Relaxed structures: Ba2MgF6

Biaxial strain was applied to Ba2MgF6 in the (001) plane. Positive strain is tensile. Indices refer to the conventional cell of the ordered crystal (I4/mmm). The atoms and the rest of the lattice relaxed, so that the only stress is the imposed one.

Ba2MgF6 (I4/mmm), relaxed in PBEsol+D3 (SIESTA):
{"group": "I4/mmm", "cell": {"a": 4.029, "c": 16.052}, "sites": [["Ba", "4e", 0, 0, 0.3495], ["F", "4c", 0, 0.5, 0], ["F", "4d", 0, 0.5, 0.25], ["F", "4e", 0, 0, 0.1204], ["Mg", "2a", 0, 0, 0]]}

Ba2MgF6 (I4/mmm), -0.75% biaxial strain in the (001) plane, relaxed in r2SCAN (our DFT code):
{"group": "I4/mmm", "cell": {"a": 4.003, "c": 16.511}, "sites": [["Ba", "4e", 0, 0, 0.3496], ["F", "4c", 0, 0.5, 0], ["F", "4d", 0, 0.5, 0.25], ["F", "4e", 0, 0, 0.1169], ["Mg", "2a", 0, 0, 0]]}

Ba2MgF6 (I4/mmm), -0.75% biaxial strain in the (001) plane, relaxed in PBEsol (our DFT code):
{"group": "I4/mmm", "cell": {"a": 3.987, "c": 16.429}, "sites": [["Ba", "4e", 0, 0, 0.3487], ["F", "4c", 0, 0.5, 0], ["F", "4d", 0, 0.5, 0.25], ["F", "4e", 0, 0, 0.1181], ["Mg", "2a", 0, 0, 0]]}

Ba2MgF6 (I4/mmm), -0.75% biaxial strain in the (001) plane, relaxed in PBEsol+D3 (SIESTA):
{"group": "I4/mmm", "cell": {"a": 3.999, "c": 16.175}, "sites": [["Ba", "4e", 0, 0, 0.3496], ["F", "4c", 0, 0.5, 0], ["F", "4d", 0, 0.5, 0.25], ["F", "4e", 0, 0, 0.1198], ["Mg", "2a", 0, 0, 0]]}

Ba2MgF6 (I4/mmm), +0.75% biaxial strain in the (001) plane, relaxed in r2SCAN (our DFT code):
{"group": "I4/mmm", "cell": {"a": 4.064, "c": 16.261}, "sites": [["Ba", "4e", 0, 0, 0.3494], ["F", "4c", 0, 0.5, 0], ["F", "4d", 0, 0.5, 0.25], ["F", "4e", 0, 0, 0.1179], ["Mg", "2a", 0, 0, 0]]}

Ba2MgF6 (I4/mmm), +0.75% biaxial strain in the (001) plane, relaxed in PBEsol (our DFT code):
{"group": "I4/mmm", "cell": {"a": 4.047, "c": 16.175}, "sites": [["Ba", "4e", 0, 0, 0.3485], ["F", "4c", 0, 0.5, 0], ["F", "4d", 0, 0.5, 0.25], ["F", "4e", 0, 0, 0.1191], ["Mg", "2a", 0, 0, 0]]}

Ba2MgF6 (I4/mmm), +0.75% biaxial strain in the (001) plane, relaxed in PBEsol+D3 (SIESTA):
{"group": "I4/mmm", "cell": {"a": 4.06, "c": 15.921}, "sites": [["Ba", "4e", 0, 0, 0.3494], ["F", "4c", 0, 0.5, 0], ["F", "4d", 0, 0.5, 0.25], ["F", "4e", 0, 0, 0.121], ["Mg", "2a", 0, 0, 0]]}

Ba2MgF6 (I4/mmm), +1.5% biaxial strain in the (001) plane, relaxed in r2SCAN (our DFT code):
{"group": "I4/mmm", "cell": {"a": 4.094, "c": 16.134}, "sites": [["Ba", "4e", 0, 0, 0.3492], ["F", "4c", 0, 0.5, 0], ["F", "4d", 0, 0.5, 0.25], ["F", "4e", 0, 0, 0.1185], ["Mg", "2a", 0, 0, 0]]}

Ba2MgF6 (I4/mmm), +1.5% biaxial strain in the (001) plane, relaxed in PBEsol (our DFT code):
{"group": "I4/mmm", "cell": {"a": 4.077, "c": 16.047}, "sites": [["Ba", "4e", 0, 0, 0.3484], ["F", "4c", 0, 0.5, 0], ["F", "4d", 0, 0.5, 0.25], ["F", "4e", 0, 0, 0.1197], ["Mg", "2a", 0, 0, 0]]}

Ba2MgF6 (I4/mmm), +1.5% biaxial strain in the (001) plane, relaxed in PBEsol+D3 (SIESTA):
{"group": "I4/mmm", "cell": {"a": 4.09, "c": 15.792}, "sites": [["Ba", "4e", 0, 0, 0.3491], ["F", "4c", 0, 0.5, 0], ["F", "4d", 0, 0.5, 0.25], ["F", "4e", 0, 0, 0.1217], ["Mg", "2a", 0, 0, 0]]}

Ba2MgF6 (I4/mmm), +1.5% biaxial strain in the (001) plane, other dimensions held, relaxed in r2SCAN (our DFT code):
{"group": "I4/mmm", "cell": {"a": 4.094, "c": 16.387}, "sites": [["Ba", "4e", 0, 0, 0.3488], ["F", "4c", 0, 0.5, 0], ["F", "4d", 0, 0.5, 0.25], ["F", "4e", 0, 0, 0.1173], ["Mg", "2a", 0, 0, 0]]}

Ba2MgF6 (I4/mmm), +1.5% biaxial strain in the (001) plane, other dimensions held, relaxed in PBEsol (our DFT code):
{"group": "I4/mmm", "cell": {"a": 4.077, "c": 16.303}, "sites": [["Ba", "4e", 0, 0, 0.3479], ["F", "4c", 0, 0.5, 0], ["F", "4d", 0, 0.5, 0.25], ["F", "4e", 0, 0, 0.1185], ["Mg", "2a", 0, 0, 0]]}

Ba2MgF6 (I4/mmm), +1.5% biaxial strain in the (001) plane, other dimensions held, relaxed in PBEsol+D3 (SIESTA):
{"group": "I4/mmm", "cell": {"a": 4.09, "c": 16.052}, "sites": [["Ba", "4e", 0, 0, 0.3486], ["F", "4c", 0, 0.5, 0], ["F", "4d", 0, 0.5, 0.25], ["F", "4e", 0, 0, 0.1205], ["Mg", "2a", 0, 0, 0]]}
